Relaxed structures from a DFT study of a free-standing (112) film of 6 cation layers cut from anatase (I41/amd) TiO2; with 3 HF taken up on each face per 29 Å² cell

They can include metastable forms, forms that only their symmetry keeps from distorting, and reference structures, such as a clean host or a free molecule. Many lattices were held, and may come from another functional. Learned potentials proposed many of the starting structures, and made any amorphous part.

A film (6 F, 6 H, 24 O and 12 Ti atoms), relaxed in r2SCAN+rVV10:
48
Lattice="5.3382 0 0 0 5.4615 0 0 0 31.9" pbc="T T F"
H 4.875 4.649 7.006
O 0.435 4.299 7.063
H 0.298 3.419 7.457
H 0.904 5.001 8.306
F 0.096 2.173 8.782
F 3.842 4.804 8.833
F 2.626 2.603 9.194
O 1.275 5.34 9.211
Ti 1.189 1.583 10.095
Ti 2.7 4.376 10.142
O 2.598 0.59 11.11
O 1.355 3.304 11.12
O 5.256 1.337 11.431
O 4.012 4.062 11.476
Ti 0.029 3.077 12.439
Ti 3.942 0.333 12.459
O 3.987 2.052 13.414
O 5.335 4.801 13.406
O 2.66 0.02 13.83
O 1.308 2.754 13.834
Ti 2.676 1.765 14.786
Ti 1.295 4.492 14.79
O 1.327 0.757 15.759
O 2.645 3.49 15.761
O 3.996 1.473 16.147
O 5.314 4.201 16.146
Ti 0.007 0.465 17.122
Ti 3.965 3.199 17.116
O 5.33 2.21 18.076
O 3.977 4.937 18.073
O 1.319 0.177 18.493
O 2.667 2.89 18.501
Ti 1.274 1.897 19.447
Ti 2.7 4.613 19.468
O 1.345 3.628 20.431
O 2.588 0.892 20.476
O 5.269 1.639 20.796
O 4.025 4.387 20.786
Ti 3.861 0.647 21.812
Ti 0.033 3.316 21.764
O 3.945 2.35 22.695
F 5.301 5.09 22.708
F 2.772 0.052 23.126
F 1.172 2.888 23.076
H 3.575 2.687 23.601
H 2.975 4.268 24.457
O 3.106 3.385 24.846
H 2.205 3.039 24.894

A film (6 F, 6 H, 24 O and 12 Ti atoms), relaxed in r2SCAN+rVV10:
48
Lattice="5.3382 0 0 0 5.4615 0 0 0 32.1" pbc="T T F"
O 3.575 1.596 7.032
H 4.473 1.946 6.978
H 3.712 0.714 7.421
H 3.106 2.289 8.277
F 3.901 4.922 8.742
F 0.17 2.09 8.804
O 2.738 2.623 9.185
F 1.375 5.346 9.176
Ti 1.311 1.66 10.115
Ti 2.823 4.327 10.067
O 2.657 0.589 11.092
O 1.416 3.336 11.084
O 0 1.349 11.449
O 4.098 4.086 11.4
Ti 3.981 0.365 12.41
Ti 0.072 3.079 12.434
O 4.015 2.089 13.377
O 0.022 4.801 13.389
O 2.705 0.042 13.808
O 1.355 2.772 13.804
Ti 2.721 1.779 14.769
Ti 1.334 4.52 14.755
O 1.367 0.781 15.733
O 2.683 3.51 15.735
O 4.044 1.498 16.118
O 0.021 4.224 16.127
Ti 0.053 0.485 17.102
Ti 4.001 3.226 17.088
O 4.021 4.963 18.049
O 0.019 2.23 18.064
O 1.362 0.208 18.468
O 2.699 2.926 18.472
Ti 1.308 1.93 19.426
Ti 2.747 4.643 19.444
O 2.652 0.934 20.428
O 1.378 3.668 20.403
O 5.331 1.661 20.802
O 4.068 4.413 20.773
Ti 3.88 0.664 21.798
Ti 0.09 3.34 21.755
O 4.021 2.356 22.709
F 5.253 5.089 22.762
F 2.699 0.116 23.039
F 1.278 2.998 23.042
H 3.646 2.705 23.589
H 2.696 4.183 24.384
O 3.253 3.537 24.849
H 4.028 4.042 25.122

A film (6 F, 6 H, 24 O and 12 Ti atoms), relaxed in r2SCAN+rVV10:
48
Lattice="5.3382 0 0 0 5.4615 0 0 0 32" pbc="T T F"
O 3.821 2.745 7.005
H 3.97 3.699 6.995
H 4.659 2.386 7.341
H 3.123 2.619 8.354
F 0.204 2.093 8.914
F 3.898 4.967 8.873
O 2.756 2.685 9.309
F 1.366 5.365 9.354
Ti 1.354 1.703 10.245
Ti 2.853 4.395 10.214
O 2.692 0.654 11.229
O 1.457 3.371 11.228
O 4.134 4.143 11.544
O 0.029 1.406 11.574
Ti 4.028 0.42 12.55
Ti 0.113 3.133 12.568
O 4.062 2.14 13.519
O 0.067 4.86 13.522
O 2.746 0.098 13.943
O 1.396 2.828 13.942
Ti 2.761 1.835 14.906
Ti 1.378 4.575 14.892
O 1.41 0.837 15.87
O 2.724 3.566 15.874
O 4.084 1.554 16.257
O 0.06 4.283 16.26
Ti 0.093 0.544 17.238
Ti 4.046 3.284 17.224
O 0.073 2.291 18.19
O 4.063 5.021 18.186
O 1.407 0.264 18.605
O 2.75 2.976 18.614
Ti 1.357 1.985 19.559
Ti 2.786 4.7 19.584
O 1.43 3.716 20.545
O 2.669 0.979 20.594
O 0.013 1.731 20.909
O 4.11 4.477 20.902
Ti 3.946 0.739 21.926
Ti 0.119 3.407 21.879
O 4.029 2.444 22.807
F 0.059 5.184 22.815
F 1.257 2.974 23.191
F 2.871 0.145 23.254
H 3.661 2.777 23.716
H 3.064 4.354 24.578
H 2.29 3.123 25.005
O 3.191 3.468 24.962
